Relaxed structures: I23 Bi12SiO20(110) on I-42d CuBSe2(110)

2 cells of Bi12SiO20(110) on 4 of CuBSe2(110), with [001] along [001]; the film is strained by +4.7% and −4.2% in the plane and −0.4% along its normal. The learned potential PET-MAD placed the film on the substrate, for up to three pairs of terminations. DFT then relaxed up to 6 Å on each side of the interface, with the rest of the substrate held and the rest of the film rigid, and the same atoms of each slab alone.

The interface (40 B, 72 Bi, 40 Cu, 120 O, 80 Se and 6 Si atoms), relaxed in r2SCAN+rVV10:
358
Lattice="-7.6281 5.8993 0 -9.1245 -11.7986 0 0 0 53.76" pbc="T T F"
Se -9.991 -10.848 6.888
Se -11.524 -4.949 6.888
Se -5.429 -4.949 6.888
Se -6.962 0.95 6.888
Se -7.804 -8.404 7.542
Se -9.337 -2.504 7.542
Se -3.242 -2.504 7.542
Se -4.775 3.395 7.542
Cu -13.326 -6.086 7.818
Cu -7.231 -6.086 7.818
Cu -8.764 -0.186 7.818
Cu -2.669 -0.186 7.818
B -9.657 -9.237 7.887
B -11.19 -3.338 7.887
B -5.095 -3.338 7.887
B -6.628 2.562 7.887
Cu -9.254 -11.577 9.052
Se -10.883 -8.182 9.083
Cu -10.787 -5.678 9.052
Cu -4.691 -5.678 9.052
Se -12.416 -2.283 9.083
Se -6.321 -2.283 9.083
Cu -6.224 0.221 9.052
Se -7.854 3.617 9.083
B -12.86 -8.861 9.262
B -14.393 -2.961 9.262
B -8.298 -2.961 9.262
B -9.831 2.938 9.262
Se -14.572 -5.032 9.47
Se -8.477 -5.032 9.47
Se -10.009 0.868 9.47
Se -3.914 0.868 9.47
Se -13.753 -7.98 10.962
Se -7.658 -7.98 10.962
Se -9.191 -2.08 10.962
Se -3.096 -2.08 10.962
Cu -9.857 -8.837 11.144
B -13.712 -5.904 11.141
B -7.617 -5.904 11.141
Cu -11.39 -2.938 11.144
Cu -5.294 -2.938 11.144
B -9.15 -0.005 11.141
B -3.055 -0.005 11.141
Cu -6.827 2.962 11.144
Se -11.72 -5.293 11.277
Se -5.625 -5.293 11.277
Se -7.158 0.606 11.277
Se -1.063 0.606 11.277
Se -14.764 -5.298 12.821
Se -8.669 -5.298 12.821
Se -10.202 0.601 12.821
Se -4.106 0.601 12.821
Cu -6.843 -8.849 12.993
B -10.658 -5.899 12.993
B -4.562 -5.899 12.993
Cu -8.376 -2.95 12.993
Cu -2.281 -2.95 12.993
B -6.095 0 12.993
B 0 0 12.993
Cu -3.814 2.95 12.993
Se -10.739 -7.976 13.165
Se -12.272 -2.076 13.165
Se -6.177 -2.076 13.165
Se -7.71 3.823 13.165
Se -9.973 -10.925 14.685
Se -11.506 -5.026 14.685
Se -5.411 -5.026 14.685
Se -6.944 0.874 14.685
B -9.891 -8.849 14.857
Cu -13.705 -5.899 14.857
Cu -7.61 -5.899 14.857
B -11.424 -2.95 14.857
B -5.329 -2.95 14.857
Cu -9.143 0 14.857
Cu -3.048 0 14.857
B -6.862 2.95 14.857
Se -7.902 -8.248 15.029
Se -9.435 -2.348 15.029
Se -3.34 -2.348 15.029
Se -4.873 3.551 15.029
Se -10.95 -8.248 16.549
Se -12.483 -2.348 16.549
Se -6.388 -2.348 16.549
Se -7.92 3.551 16.549
B -6.843 -8.849 16.721
Cu -10.658 -5.899 16.721
Cu -4.562 -5.899 16.721
B -8.376 -2.95 16.721
B -2.281 -2.95 16.721
Cu -6.095 0 16.721
Cu 0 0 16.721
B -3.814 2.95 16.721
Se -14.553 -5.026 16.893
Se -8.458 -5.026 16.893
Se -9.991 0.873 16.893
Se -3.896 0.874 16.893
Se -13.787 -7.976 18.414
Se -7.692 -7.976 18.414
Se -9.225 -2.076 18.414
Se -3.129 -2.076 18.414
Cu -9.891 -8.849 18.586
B -13.705 -5.899 18.586
B -7.61 -5.899 18.586
Cu -11.424 -2.95 18.586
Cu -5.329 -2.95 18.586
B -9.143 0 18.586
B -3.048 0 18.586
Cu -6.862 2.95 18.586
Se -11.716 -5.298 18.758
Se -5.621 -5.298 18.758
Se -7.154 0.601 18.758
Se -1.059 0.601 18.758
Se -14.773 -5.291 20.282
Se -8.682 -5.299 20.267
Se -10.205 0.594 20.283
Se -4.111 0.595 20.298
B -10.663 -5.948 20.424
Cu -14.425 -2.951 20.416
Cu -8.371 -2.945 20.45
B -6.101 -0.025 20.432
Cu -9.859 2.939 20.395
B -12.198 -0.012 20.452
B -0.033 0.015 20.493
Cu -3.844 2.95 20.527
Se -12.238 -2.086 20.595
Se -6.169 -2.104 20.597
Se -7.698 3.843 20.611
Se -10.753 -8.008 20.654
Se -11.466 -5.042 22.11
Se -6.954 0.888 22.091
Se -9.94 -10.929 22.239
Se -5.337 -5.072 22.174
B -5.231 -3.003 22.236
Cu -13.691 -5.913 22.302
B -11.345 -2.955 22.255
B -6.851 3.006 22.303
B -9.827 -8.821 22.4
Se -7.867 -8.091 22.386
Cu -7.684 -5.554 22.447
Se -3.294 -2.292 22.419
Cu -3.093 0.148 22.432
Cu -9.194 0.22 22.45
Se -9.394 -2.27 22.5
Se -4.909 3.555 22.607
B -8.107 -3.444 23.529
B -14.294 -3.283 23.485
B -9.718 2.473 23.534
Cu -10.178 -6.093 23.776
Cu -5.841 -0.261 23.794
Se -12.492 -2.495 23.94
Se -6.294 -2.561 23.96
Se -7.937 3.318 24.024
Se -10.757 -8.328 24.125
Se -14.64 -5.008 24.276
Se -10.233 0.846 24.465
Se -3.964 0.848 24.548
Cu -7.723 5.71 24.466
Se -8.358 -4.983 24.631
B -4.547 2.813 24.565
Cu -4.757 -6.118 24.687
O -4.787 3.458 25.638
Bi -11.921 -4.966 25.96
Bi -3.761 -1.744 26.303
O -9.046 -11.557 26.476
O -4.903 -5.964 26.634
O -11.123 -3.174 26.75
O -9.079 3.659 26.806
Bi -7.861 -9.766 27.009
O -9.879 -5.542 26.979
O -8.015 -3.127 26.973
Bi -7.522 -1.133 27.174
Bi -9.325 1.63 27.245
Bi -10.17 -7.589 27.311
O -5.572 -1.754 27.413
O -12.098 -6.835 27.459
O -13.567 -4.592 27.465
Bi -3.993 1.733 27.634
O -3.596 -3.498 27.667
O -3.244 -0.372 27.826
Bi -12.282 -1.571 28.01
O -7.268 -7.55 28.12
Bi -5.677 -4.195 28.146
Bi -0.992 -0.558 28.127
Bi -9.556 -3.772 28.184
O -6.183 1.349 28.233
Bi -14.119 -6.866 28.283
O -10.921 -9.916 28.412
O -10.063 -1.228 28.366
O -8.245 -10.319 29.131
O -13.237 -8.602 29.301
O -7.575 -1.388 29.297
O -6.984 3.757 29.33
O -9.521 -7.257 29.421
Si -7.903 -6.796 29.405
O -4.636 -5.649 29.39
O -7.79 -5.169 29.359
O -8.577 1.638 29.365
Si -6.983 2.124 29.443
O -5.246 -3.099 30.142
O -13.614 -6.022 30.167
Bi -10.234 -9.739 30.391
Bi -14.113 -3.86 30.392
Bi -5.704 -0.995 30.367
Bi -9.488 -0.876 30.367
Bi -2.894 -2.876 30.632
Bi -11.237 -5.813 30.663
O -7.216 -7.309 30.797
O -9.569 -2.97 30.946
O -1.188 -0.054 30.881
O -6.372 1.686 30.887
O -11.696 -1.598 31.218
O -3.229 1.417 31.204
Bi -5.119 -5.739 31.478
Bi -4.371 3.11 31.478
Bi -7.951 -3.991 31.736
Bi -7.203 4.858 31.736
O -11.585 -7.513 31.828
O -10.837 1.336 31.828
O -15.366 -4.294 32.021
O -6.99 -1.345 32.021
O -9.513 -5.517 32.089
O -12.291 -4.541 32.073
O -3.914 -1.591 32.073
O -8.765 3.331 32.089
Bi -8.691 -7.436 32.805
Bi -7.943 1.412 32.805
Bi -11.259 -2.918 32.923
Bi -2.882 0.031 32.923
O -13.339 -2.592 33.643
O -4.962 0.357 33.643
O -7.361 -6.066 33.663
O -8.395 -3.162 33.711
O -6.612 2.783 33.663
O -7.647 5.687 33.711
O -12.682 -8.94 33.91
O -11.934 -0.091 33.91
Bi -14.421 -4.467 34.001
Bi -6.045 -1.517 34.001
Bi -12.049 -6.828 34.249
Bi -3.672 -3.878 34.249
O -10.066 -7.328 34.558
O -9.318 1.521 34.558
O -8.18 -9.075 34.807
O -7.432 -0.226 34.807
Bi -5.828 -6.803 35.123
O -11.094 -4.363 35.051
O -2.718 -1.413 35.051
Bi -5.08 2.046 35.123
Bi -8.507 -4.511 35.304
Bi -7.759 4.338 35.304
Bi -10.17 -9.761 35.369
Bi -9.422 -0.912 35.369
O -14.68 -7.309 35.533
O -6.304 -4.359 35.533
O -9.224 -11.454 36.418
O -12.094 -7.282 36.41
O -13.368 -4.27 36.441
O -3.717 -4.333 36.41
Si -11.799 -3.764 36.413
O -8.476 -2.606 36.418
O -11.698 -2.121 36.385
O -4.991 -1.321 36.441
Si -3.422 -0.814 36.413
O -3.322 0.828 36.385
O -9.845 -8.943 37.285
O -9.097 -0.094 37.285
Bi -13.977 -6.805 37.451
Bi -10.252 -6.793 37.529
Bi -5.6 -3.855 37.451
Bi -9.504 2.055 37.529
Bi -7.369 -8.797 37.704
Bi -6.621 0.052 37.704
O -11.021 -4.264 37.777
O -2.645 -1.315 37.777
O -5.765 -5.947 38.028
O -5.017 2.902 38.028
O -7.925 -4.56 38.268
O -7.177 4.289 38.268
Bi -8.933 -2.789 38.569
Bi -0.557 0.16 38.569
Bi -11.765 -1.041 38.828
Bi -3.389 1.908 38.828
O -15.399 -4.564 38.919
O -7.023 -1.614 38.919
O -11.552 -7.244 39.112
O -10.804 1.605 39.112
O -8.477 -7.491 39.165
O -13.328 -2.568 39.181
O -4.951 0.382 39.181
O -7.728 1.358 39.165
Bi -12.505 -4.487 39.897
Bi -4.129 -1.537 39.897
Bi -7.445 -5.868 40.015
Bi -6.696 2.981 40.015
O -9.524 -5.542 40.735
O -8.776 3.307 40.735
O -11.175 -3.116 40.754
O -12.209 -0.212 40.803
O -2.798 -0.166 40.754
O -3.833 2.737 40.803
O -16.496 -5.99 41.002
O -8.12 -3.041 41.002
Bi -10.607 -7.417 41.092
Bi -9.859 1.432 41.092
Bi -8.235 -9.778 41.34
Bi -7.486 -0.929 41.34
O -13.88 -4.403 41.619
O -5.504 -1.453 41.619
O -11.966 -6.115 41.945
O -3.59 -3.165 41.945
O -7.246 -7.165 42.13
O -6.498 1.684 42.13
Bi -9.688 -3.798 42.201
Bi -1.311 -0.848 42.201
Bi -12.345 -1.566 42.414
Bi -3.968 1.384 42.414
Bi -13.952 -6.743 42.462
Bi -5.576 -3.794 42.462
O -10.886 -10.276 42.647
O -10.137 -1.427 42.647
O -8.267 -10.313 43.432
O -7.519 -1.464 43.432
O -13.076 -8.539 43.548
O -4.7 -5.589 43.548
O -9.42 -7.289 43.631
Si -7.887 -6.712 43.571
O -7.912 -5.024 43.642
O -8.672 1.56 43.631
Si -7.139 2.137 43.571
O -7.164 3.825 43.642
O -13.677 -6.067 44.422
O -5.301 -3.117 44.422
Bi -10.056 -9.729 44.577
Bi -9.308 -0.881 44.577
O -6.964 -7.186 44.811
O -6.215 1.663 44.811
Bi -11.126 -6.049 44.988
Bi -14.229 -4.017 44.976
Bi -2.749 -3.099 44.988
Bi -5.853 -1.067 44.976
O -9.605 -3.048 45.053
O -1.229 -0.099 45.053
O -11.693 -1.729 45.507
O -3.317 1.221 45.507
Bi -5.071 -5.839 45.639
Bi -4.323 3.01 45.639
Bi -7.878 -4.086 45.692
Bi -7.13 4.763 45.692
O -11.546 -7.794 45.974
O -10.798 1.055 45.974
O -15.782 -4.815 46.116
O -7.406 -1.865 46.116
O -12.351 -4.578 46.269
O -3.974 -1.628 46.269
O -9.663 -5.135 46.5
O -8.915 3.714 46.5
Bi -10.891 -3.261 46.861
Bi -2.515 -0.311 46.861

The strained slab of I23 Bi12SiO20(110) alone (72 Bi, 120 O and 6 Si atoms), relaxed in r2SCAN+rVV10:
198
Lattice="-7.6281 5.8993 0 -9.1245 -11.7986 0 0 0 34.56" pbc="T T F"
Bi -12.056 -4.81 6.846
Bi -3.68 -1.861 6.846
O -9.924 -5.514 7.2
O -9.177 3.335 7.2
O -11.173 -3.057 7.418
O -2.797 -0.108 7.418
O -12.542 -8.502 7.591
O -11.794 0.348 7.591
O -16.224 -6 7.741
O -7.848 -3.05 7.741
Bi -10.492 -7.496 8.03
Bi -9.745 1.353 8.03
Bi -8.112 -9.802 8.063
Bi -7.363 -0.953 8.063
O -13.763 -4.442 8.177
O -5.386 -1.492 8.177
O -11.928 -6.093 8.668
Bi -9.426 -3.889 8.726
O -3.552 -3.143 8.668
Bi -12.163 -1.366 8.715
Bi -1.05 -0.94 8.726
Bi -3.786 1.583 8.715
O -7.286 -7.636 8.882
O -6.537 1.213 8.882
Bi -13.972 -6.932 9.101
Bi -5.596 -3.983 9.1
O -10.799 -10.236 9.272
O -10.051 -1.386 9.271
O -7.808 -5.207 10.022
O -7.059 3.642 10.022
O -8.258 -10.216 10.143
O -9.597 -7.248 10.075
Si -7.958 -6.838 10.119
O -7.509 -1.367 10.144
O -8.848 1.601 10.075
Si -7.209 2.011 10.119
O -12.967 -8.517 10.267
O -4.591 -5.566 10.267
O -13.655 -5.993 11.036
O -5.278 -3.044 11.036
Bi -10.214 -9.814 11.235
Bi -9.465 -0.965 11.235
Bi -14.074 -3.838 11.29
Bi -5.697 -0.889 11.291
Bi -11.253 -5.843 11.498
Bi -2.877 -2.893 11.498
O -7.332 -7.304 11.562
O -6.583 1.545 11.562
O -9.563 -3.045 11.749
O -1.186 -0.096 11.749
O -11.698 -1.624 12.063
O -3.322 1.325 12.063
Bi -5.118 -5.766 12.341
Bi -4.37 3.083 12.341
Bi -7.951 -4.017 12.6
Bi -7.203 4.832 12.6
O -11.584 -7.54 12.692
O -10.836 1.309 12.692
O -12.29 -4.567 12.937
O -15.366 -4.321 12.885
O -3.914 -1.618 12.937
O -6.989 -1.371 12.885
O -9.513 -5.544 12.953
O -8.765 3.305 12.953
Bi -8.69 -7.463 13.669
Bi -7.942 1.386 13.669
Bi -11.258 -2.945 13.787
Bi -2.882 0.005 13.787
O -7.36 -6.092 14.526
O -13.338 -2.619 14.507
O -4.961 0.331 14.507
O -6.612 2.757 14.526
O -8.395 -3.188 14.575
O -7.646 5.66 14.575
O -12.682 -8.967 14.774
O -11.933 -0.118 14.774
Bi -14.42 -4.494 14.864
Bi -6.044 -1.544 14.864
Bi -12.048 -6.855 15.113
Bi -3.672 -3.905 15.113
O -10.065 -7.354 15.421
O -9.317 1.495 15.421
O -8.18 -9.102 15.671
O -7.432 -0.253 15.671
O -11.093 -4.39 15.915
O -2.717 -1.44 15.915
Bi -5.828 -6.829 15.986
Bi -5.079 2.019 15.986
Bi -10.169 -9.788 16.233
Bi -8.507 -4.538 16.168
Bi -9.421 -0.939 16.233
Bi -7.759 4.311 16.168
O -14.68 -7.335 16.396
O -6.303 -4.386 16.396
O -11.698 -2.148 17.248
O -3.322 0.802 17.248
O -9.223 -11.481 17.282
O -12.093 -7.309 17.274
O -3.717 -4.359 17.274
O -13.367 -4.297 17.305
Si -11.798 -3.791 17.277
O -8.475 -2.632 17.282
O -4.99 -1.347 17.305
Si -3.422 -0.841 17.277
O -9.844 -8.97 18.149
O -9.096 -0.121 18.149
Bi -13.976 -6.832 18.315
Bi -5.6 -3.882 18.315
Bi -10.252 -6.82 18.393
Bi -9.504 2.029 18.393
Bi -7.368 -8.824 18.568
O -11.02 -4.291 18.641
O -2.644 -1.341 18.641
Bi -6.62 0.025 18.568
O -5.765 -5.974 18.892
O -5.016 2.875 18.892
O -7.924 -4.587 19.132
O -7.176 4.262 19.132
Bi -8.933 -2.816 19.433
Bi -0.556 0.134 19.433
Bi -11.765 -1.068 19.691
Bi -3.388 1.882 19.691
O -15.399 -4.59 19.783
O -7.022 -1.641 19.783
O -8.476 -7.517 20.028
O -11.552 -7.27 19.976
O -13.327 -2.594 20.044
O -4.951 0.355 20.044
O -7.728 1.332 20.028
O -10.803 1.578 19.976
Bi -12.505 -4.513 20.76
Bi -4.128 -1.564 20.76
Bi -7.444 -5.895 20.878
Bi -6.696 2.954 20.878
O -9.524 -5.569 21.599
O -11.174 -3.143 21.618
O -2.797 -0.193 21.618
O -8.776 3.28 21.599
O -12.209 -0.239 21.666
O -3.832 2.711 21.666
O -16.496 -6.017 21.865
O -8.119 -3.067 21.865
Bi -10.606 -7.443 21.956
Bi -9.858 1.406 21.956
Bi -8.234 -9.804 22.204
Bi -7.486 -0.955 22.204
O -13.879 -4.429 22.483
O -5.503 -1.48 22.483
O -11.966 -6.141 22.809
O -3.589 -3.192 22.809
O -7.245 -7.192 22.994
O -6.497 1.657 22.994
Bi -9.687 -3.824 23.065
Bi -1.311 -0.875 23.065
Bi -13.952 -6.77 23.326
Bi -5.575 -3.82 23.326
Bi -12.344 -1.593 23.277
Bi -3.968 1.357 23.277
O -10.885 -10.302 23.511
O -10.137 -1.454 23.511
O -8.267 -10.34 24.295
O -7.518 -1.491 24.295
O -13.075 -8.565 24.412
Si -7.887 -6.739 24.435
O -4.699 -5.616 24.412
Si -7.138 2.11 24.435
O -9.42 -7.316 24.495
O -7.911 -5.05 24.506
O -8.672 1.533 24.495
O -7.163 3.798 24.506
O -13.677 -6.093 25.286
O -5.3 -3.144 25.286
Bi -10.055 -9.756 25.441
Bi -9.307 -0.907 25.441
O -6.963 -7.213 25.675
O -6.215 1.636 25.675
Bi -14.228 -4.044 25.84
Bi -5.852 -1.094 25.84
Bi -11.125 -6.075 25.851
O -9.605 -3.075 25.917
Bi -2.749 -3.126 25.851
O -1.228 -0.125 25.917
O -11.692 -1.756 26.371
O -3.316 1.194 26.371
Bi -5.071 -5.865 26.502
Bi -4.322 2.983 26.502
Bi -7.877 -4.113 26.556
Bi -7.129 4.736 26.556
O -11.545 -7.821 26.838
O -10.797 1.028 26.838
O -15.781 -4.841 26.98
O -7.405 -1.892 26.98
O -12.35 -4.604 27.132
O -3.974 -1.655 27.132
O -9.663 -5.162 27.363
O -8.915 3.687 27.363
Bi -10.891 -3.288 27.724
Bi -2.514 -0.338 27.724
